Relaxed point defects in Ti3GaC (Cmcm)

Each is one defect in a periodic cell, named by the atoms that it adds and removes. Nearby atoms may have rearranged, and its site needn't be the most stable one. Unless it was free, the lattice is the bulk crystal's, which may come from another functional.

Mn in place of one Ti atom (C12Ga12MnTi35), relaxed in PBEsol:
60
Lattice="-9.3274 0 0 0 -10.5756 0 4.6637 5.2878 8.3637" pbc="T T T"
C -6.221 -10.57 0.001
C -3.106 -10.57 0.001
C -7.797 -5.314 0.006
C -4.664 -5.316 0.002
C -1.53 -5.314 0.006
C 0 0.003 0.006
Ti -6.222 -6.671 0.334
Ti -3.106 -6.671 0.334
Mn 0 -6.463 0.323
Ti -7.765 -1.355 0.335
Ti -1.562 -1.355 0.335
Ti -4.664 -1.338 0.355
Ga -7.881 -7.889 2.037
Ga -1.446 -7.889 2.037
Ga -4.664 -7.938 2.097
Ti -7.794 -4.899 2.099
Ti -4.664 -4.894 2.094
Ti -1.533 -4.899 2.099
Ga -6.215 -2.673 2.09
Ga -3.112 -2.673 2.09
Ga 0 -2.657 2.088
Ti 0 0.372 2.097
Ti -6.249 0.454 2.084
Ti -3.078 0.454 2.084
Ti -6.234 -6.65 3.834
Ti -3.093 -6.65 3.834
Ti -1.555 -1.353 3.841
Ti 1.555 -1.353 3.841
Ti -4.664 -1.337 3.827
Ti 0 -6.642 3.88
C -4.664 -5.3 4.187
C -1.557 -5.282 4.189
C 1.557 -5.282 4.189
C -6.222 0.005 4.174
C -3.105 0.005 4.174
C 0 -0.004 4.187
Ti -6.211 -3.939 4.527
Ti -3.116 -3.939 4.527
Ti 0 -3.928 4.524
Ti -4.664 1.361 4.517
Ti -1.55 1.36 4.511
Ti 1.55 1.36 4.511
Ti -4.664 -5.709 6.278
Ti -1.549 -5.701 6.277
Ti 1.549 -5.701 6.277
Ga -4.664 -2.6 6.328
Ga -1.577 -2.64 6.264
Ga 1.577 -2.64 6.264
Ti -3.131 -0.422 6.266
Ti 0 -0.427 6.268
Ti 3.131 -0.422 6.266
Ga -3.102 2.65 6.274
Ga 0 2.641 6.3
Ga 3.102 2.65 6.274
Ti -3.117 -3.926 8.034
Ti 0 -3.921 8.023
Ti 3.117 -3.926 8.034
Ti -4.664 1.329 8.024
Ti -1.583 1.308 8.031
Ti 1.583 1.308 8.031

Mn in place of one Ga atom (C12Ga11MnTi36), relaxed in PBEsol:
60
Lattice="-9.3274 0 0 0 -10.5756 0 4.6637 5.2878 8.3637" pbc="T T T"
C -4.664 -5.285 0.007
C -6.225 -0.021 0.008
C -3.102 -0.021 0.008
Ti -6.221 -6.634 0.338
Ti -3.107 -6.634 0.338
Ti 0 -6.65 0.329
Ti -7.835 -1.377 0.416
Ti -4.664 -1.376 0.351
Ti -1.493 -1.377 0.416
Ga -7.76 -7.931 2.091
Ga -4.664 -7.944 2.091
Ga -1.567 -7.931 2.091
Ti -7.853 -4.8 2.091
Ti -4.664 -4.841 2.091
Ti -1.474 -4.8 2.091
Ga -6.265 -2.67 2.091
Ga -3.063 -2.67 2.091
Mn 0 -2.703 2.091
Ti -6.217 0.417 2.091
Ti -3.11 0.417 2.091
Ti 0 0.461 2.091
Ti -6.221 -6.634 3.844
Ti -3.107 -6.634 3.844
Ti -4.664 -1.376 3.831
Ti -1.493 -1.377 3.766
Ti 1.493 -1.377 3.766
Ti 0 -6.65 3.852
C -4.664 -5.285 4.175
C -1.551 -5.291 4.183
C 1.551 -5.291 4.183
C -6.225 -0.021 4.174
C -3.102 -0.021 4.174
C 0 0.027 4.184
Ti -6.216 -3.937 4.53
Ti -3.111 -3.937 4.53
Ti 0 -3.905 4.456
Ti -4.664 1.332 4.521
Ti -1.568 1.348 4.519
Ti 1.568 1.348 4.519
Ti -4.664 -5.69 6.272
Ti -1.56 -5.711 6.28
Ti 1.56 -5.711 6.28
Ga -4.664 -2.636 6.274
Ga -1.54 -2.627 6.269
Ga 1.54 -2.627 6.269
Ti -3.104 -0.423 6.265
Ti 0 -0.403 6.273
Ti 3.104 -0.423 6.265
Ga -3.123 2.661 6.276
Ga 0 2.652 6.271
Ga 3.123 2.661 6.276
Ti 0 -3.956 8.025
Ti -3.095 -3.939 8.027
Ti 3.095 -3.939 8.027
Ti -1.553 1.35 8.015
Ti 1.553 1.35 8.015
Ti -4.664 1.383 8.09
C -4.664 -5.261 8.361
C -3.113 -0.003 8.362
C 3.113 -0.003 8.362

Mn in place of one C atom (C11Ga12MnTi36), relaxed in PBEsol:
60
Lattice="-9.3274 0 0 0 -10.5756 0 4.6637 5.2878 8.3637" pbc="T T T"
C -7.769 -5.254 0.038
C -4.66 -5.316 0.007
C -1.55 -5.254 0.038
C -6.181 0.01 0.034
C -3.139 0.01 0.034
Ti -7.762 -1.291 0.291
Ti -1.557 -1.291 0.291
Ti -6.232 -6.638 0.374
Ti -3.087 -6.638 0.374
Ti 0.004 -6.597 0.384
Ti -4.66 -1.362 0.361
Ti 0.004 0.394 2.042
Ga -4.66 -7.97 2.089
Ti -4.659 -4.862 2.087
Ti -7.782 -4.835 2.123
Ti -1.537 -4.835 2.123
Ga -6.22 -2.643 2.113
Ga -3.099 -2.643 2.113
Ga 0.004 -2.602 2.058
Ti -6.205 0.406 2.134
Ti -3.115 0.406 2.134
Ga -7.825 -7.924 2.154
Ga -1.494 -7.924 2.154
Ti -6.249 -6.665 3.802
Ti -3.07 -6.665 3.802
Ti 0.004 -6.619 3.903
Ti -4.66 -1.369 3.892
Ti -1.556 -1.371 3.852
Ti 1.564 -1.371 3.852
C -4.659 -5.326 4.112
C -1.56 -5.274 4.211
C 1.568 -5.274 4.211
C -6.216 -0.014 4.216
C -3.104 -0.014 4.216
C 0.004 -0.035 4.154
Ti 0.004 -3.92 4.526
Ti -1.515 1.322 4.496
Ti 1.523 1.322 4.496
Ti -6.166 -3.983 4.604
Ti -3.152 -3.983 4.604
Ti -4.659 1.354 4.555
Ti -4.659 -6.25 6
Ti -1.567 -5.7 6.299
Ti 1.575 -5.699 6.299
Ga -4.66 -2.59 6.342
Ga -1.517 -2.604 6.255
Ga 1.525 -2.604 6.255
Ti -3.094 -0.412 6.312
Ti 0.004 -0.415 6.278
Ti 3.102 -0.412 6.312
Ga -2.928 2.52 6.288
Ga 2.937 2.52 6.287
Ga 0.004 2.645 6.285
Mn -4.66 -4.871 7.477
Ti 0.004 -3.936 8.024
Ti -4.659 1.379 8.005
Ti -1.522 1.347 8.089
Ti 1.531 1.347 8.089
Ti -2.904 -3.752 8.16
Ti 2.912 -3.752 8.16
